Relaxed crystal structures

Cs2CdBr4 (Pnma), relaxed in r2SCAN+rVV10:
{"group": "Pnma", "cell": {"a": 10.257, "b": 7.801, "c": 13.753}, "sites": [["Cs", "4c", 0.0209, 0.25, 0.1689], ["Cs", "4c", 0.381, 0.25, 0.9141], ["Cd", "4c", 0.2781, 0.25, 0.5767], ["Br", "4c", 0.0281, 0.25, 0.9025], ["Br", "4c", 0.1807, 0.25, 0.4018], ["Br", "8d", 0.1714, 0.5159, 0.6557]]}

Cs2BaCl4 (Pnma), relaxed in r2SCAN+rVV10:
{"group": "Pnma", "cell": {"a": 8.625, "b": 7.376, "c": 16.671}, "sites": [["Cs", "4c", 0.1403, 0.75, 0.3483], ["Cs", "4c", 0.6436, 0.75, 0.4832], ["Ba", "4c", 0.7683, 0.25, 0.2893], ["Cl", "4c", 0.0924, 0.25, 0.371], ["Cl", "4c", 0.7227, 0.25, 0.4693], ["Cl", "8d", -0.0188, 0.5074, 0.1883]]}

Cs2CaICl3 (Cmcm), relaxed in r2SCAN+rVV10:
{"group": "Cmcm", "cell": {"a": 7.636, "b": 18.096, "c": 7.595}, "sites": [["Cs", "4c", 0, 0.1045, 0.25], ["Cs", "4c", 0, 0.3793, 0.25], ["Ca", "4c", 0, 0.7578, 0.25], ["I", "4c", 0, 0.5829, 0.25], ["Cl", "4c", 0, 0.9057, 0.25], ["Cl", "8d", 0.25, 0.25, 0]]}

Cs2SrICl3 (Pnma), relaxed in r2SCAN+rVV10:
{"group": "Pnma", "cell": {"a": 18.205, "b": 7.85, "c": 8.006}, "sites": [["Cs", "4c", 0.3972, 0.25, 0.475], ["Cs", "4c", 0.1221, 0.25, 0.4659], ["Sr", "4c", 0.2414, 0.25, -0.0159], ["I", "4c", 0.4212, 0.25, 0.9626], ["Cl", "4c", 0.0873, 0.25, 0.0223], ["Cl", "8d", 0.259, 0.0007, 0.234]]}

CsThCl5 (Pnma), relaxed in r2SCAN+rVV10:
{"group": "Pnma", "cell": {"a": 8.737, "b": 9.855, "c": 11.637}, "sites": [["Cs", "4c", 0.9442, 0.75, 0.3426], ["Th", "4c", 0.6468, 0.25, 0.3248], ["Cl", "4c", 0.6632, 0.25, 0.5527], ["Cl", "4c", 0.9632, 0.25, 0.3768], ["Cl", "4c", 0.3345, 0.25, 0.3827], ["Cl", "8d", 0.6527, 0.5185, 0.3139]]}

CsThBrCl4 (Pnma), relaxed in r2SCAN+rVV10:
{"group": "Pnma", "cell": {"a": 8.751, "b": 9.733, "c": 12.025}, "sites": [["Cs", "4c", 0.9367, 0.75, 0.3547], ["Th", "4c", 0.6417, 0.25, 0.3208], ["Br", "4c", 0.6562, 0.25, 0.5553], ["Cl", "4c", 0.9575, 0.25, 0.3735], ["Cl", "4c", 0.3299, 0.25, 0.3783], ["Cl", "8d", 0.6475, 0.5209, 0.3048]]}

CsThBr3ClF (Pnma), relaxed in r2SCAN+rVV10:
{"group": "Pnma", "cell": {"a": 7.86, "b": 11.045, "c": 12.433}, "sites": [["Cs", "4c", 0.9617, 0.75, 0.3383], ["Th", "4c", 0.666, 0.25, 0.3146], ["Br", "4c", 0.6145, 0.25, 0.5412], ["Cl", "4c", 1.0066, 0.25, 0.3927], ["F", "4c", 0.3736, 0.25, 0.3207], ["Br", "8d", 0.6706, 0.5045, 0.3032]]}

CsThBrCl3F (Pnma), relaxed in r2SCAN+rVV10:
{"group": "Pnma", "cell": {"a": 7.853, "b": 10.343, "c": 12.499}, "sites": [["Cs", "4c", 0.9612, 0.75, 0.3387], ["Th", "4c", 0.6649, 0.25, 0.3143], ["Br", "4c", 0.6129, 0.25, 0.54], ["Cl", "4c", 1.0054, 0.25, 0.3928], ["F", "4c", 0.3728, 0.25, 0.3204], ["Cl", "8d", 0.6731, 0.5062, 0.2975]]}

CsThBrCl3F (Pnma), relaxed in r2SCAN+rVV10:
{"group": "Pnma", "cell": {"a": 8.021, "b": 10.472, "c": 12.171}, "sites": [["Cs", "4c", 1.0031, 0.75, 0.3036], ["Th", "4c", 0.7146, 0.25, 0.3165], ["Cl", "4c", 0.6486, 0.25, 0.5323], ["Br", "4c", 0.063, 0.25, 0.4121], ["F", "4c", 0.4272, 0.25, 0.3154], ["Cl", "8d", 0.7211, 0.5042, 0.3117]]}

CsThICl3F (Pnma), relaxed in r2SCAN+rVV10:
{"group": "Pnma", "cell": {"a": 7.804, "b": 8.978, "c": 14.735}, "sites": [["Cs", "4c", 0.9475, 0.75, 0.3927], ["Th", "4c", 0.6374, 0.25, 0.3042], ["I", "4c", 0.5778, 0.25, 0.5112], ["Cl", "4c", 0.9776, 0.25, 0.374], ["F", "4c", 0.3456, 0.25, 0.3096], ["Cl", "8d", 0.6456, 0.5427, 0.2798]]}

CsThBrCl4 (Pnma), relaxed in r2SCAN:
{"group": "Pnma", "cell": {"a": 8.789, "b": 10.032, "c": 12.202}, "sites": [["Cs", "4c", 0.9394, 0.75, 0.3488], ["Th", "4c", 0.6495, 0.25, 0.3187], ["Br", "4c", 0.6588, 0.25, 0.5508], ["Cl", "4c", 0.9645, 0.25, 0.3738], ["Cl", "4c", 0.3381, 0.25, 0.375], ["Cl", "8d", 0.6538, 0.5138, 0.3033]]}

CsThBrCl4 (P21/c), relaxed in r2SCAN+rVV10:
{"group": "P2_1/n", "cell": {"a": 11.496, "b": 8.677, "c": 9.641, "beta": 90.55}, "sites": [["Cs", "4e", 0.3504, 0.9186, 0.2973], ["Th", "4e", 0.3215, 0.6438, 0.7438], ["Br", "4e", 0.5594, 0.6585, 0.6746], ["Cl", "4e", 0.3664, 0.9555, 0.6666], ["Cl", "4e", 0.3784, 0.3325, 0.7065], ["Cl", "4e", 0.2257, 0.6273, 0.4927], ["Cl", "4e", 0.3647, 0.6615, 0.0131]]}

CsThBrCl4 (P21/c), relaxed in r2SCAN+rVV10:
{"group": "P2_1/n", "cell": {"a": 10.982, "b": 8.683, "c": 9.924, "beta": 87.35}, "sites": [["Cs", "4e", 0.334, 0.9399, 0.2966], ["Th", "4e", 0.324, 0.6536, 0.7355], ["Cl", "4e", 0.5598, 0.6696, 0.6661], ["Cl", "4e", 0.3683, 0.9652, 0.6537], ["Cl", "4e", 0.3856, 0.3418, 0.7008], ["Cl", "4e", 0.2292, 0.6341, 0.4956], ["Br", "4e", 0.3849, 0.686, 0.0062]]}

Cs2SrICl3 (P4/nmm), relaxed in r2SCAN+rVV10:
{"group": "P4/nmm", "origin": 2, "cell": {"a": 5.603, "c": 18.205}, "sites": [["Cs", "2c", 0.25, 0.25, 0.8957], ["Cs", "2c", 0.25, 0.25, 0.623], ["Sr", "2c", 0.25, 0.25, 0.2353], ["I", "2c", 0.25, 0.25, 0.4146], ["Cl", "2c", 0.25, 0.25, 0.0802], ["Cl", "4f", 0.75, 0.25, 0.2368]]}

Cs2SrICl3 (Pbcm), relaxed in r2SCAN+rVV10:
{"group": "Pbcm", "cell": {"a": 18.166, "b": 7.985, "c": 7.888}, "sites": [["Cs", "4d", 0.104, 0.4825, 0.25], ["Cs", "4d", 0.3771, 0.496, 0.25], ["Sr", "4d", 0.2345, -0.0003, 0.25], ["I", "4d", 0.4141, 0.9883, 0.25], ["Cl", "4d", 0.0797, 0.0364, 0.25], ["Cl", "4c", 0.2433, 0.25, 0], ["Cl", "4c", 0.2285, 0.75, 0]]}
